AlMgZnSbO6 (R3)

This crystal was built from ScZn2SbO6 (R3; itself a constructed crystal) by replacing Sc by Al, then replacing 50% of the Zn by Mg in an ordered pattern.

How was it computed?
The geometry is from PBEsol (VASP, 520 eV cutoff) under symmetry constraints. Values from the hybrid HSE06 (VASP) and the machine-learned potential SevenNet-l3i5+D3(BJ) follow a separate relaxation.

Computing times, on virtual CPUs of a shared Intel Xeon server
Method | k-points | One run
PBEsol (VASP) | 6×6×6 | not given
r2SCAN (GPAW) | 6×6×6 | 4.2 min on 8 CPUs
TASK (GPAW) | 6×6×6 | 2.6 min on 4 CPUs
DD-r2SCANH (VASP) | 3×3×3 | not given
HSE06 (VASP) | 3×3×3 | not given
SevenNet-l3i5+D3(BJ) | n/a | 1.3 s on 1 CPU
One run is the wall time to compute the 10-atom cell from scratch, at fixed geometry with those k-points, plus any analysis of its bands, orbitals and charges, which differs between methods. One run of DD-r2SCANH (VASP) leaves out the run for its permittivity. Semilocal runs correct the energies, forces and stresses of HSE06 (VASP) for a coarse k-mesh, and a single run's time leaves them out.

Spin-orbit coupling is left out of the properties listed below, though the crystal holds Sb. The HSE06 k-mesh is coarse, which can put its gap about 0.05 eV off.

Where are the atoms?
{"space_group": "R3 (No. 146, hexagonal axes)", "abc_angstrom": [5.107, 5.107, 13.438], "angles": [90, 90, 120], "sites": [["O", "9b", 0.3072, 0.0283, 0.1198], ["O", "9b", 0.3001, 0.3414, 0.2851], ["Al", "3a", 0, 0, 0.2174], ["Mg", "3a", 0, 0, 0.0043], ["Zn", "3a", 0, 0, 0.4941], ["Sb", "3a", 0, 0, 0.7116]]}

What does the calculation predict?
Property | PBEsol | HSE06 | SevenNet-l3i5+D3(BJ)
Band gap (eV) | 2.44 | 4.49 | n/a
Formation energy (eV/atom) | −2.187 | −2.186 | −2.162
Volume per atom (Å³) | 10.12 | 10.05 | 10.17
Mean static permittivity | 12.8 | n/a | n/a
Bulk modulus (GPa) | 194 | n/a | 187
Harmonic-mean electron mass (m_e) | 0.301 | 0.331 | n/a

In PBEsol the gap is indirect; the valence edge is mainly O p.

What is known of its stability?
At 0 K, PBEsol finds no imaginary vibration at the zone centre.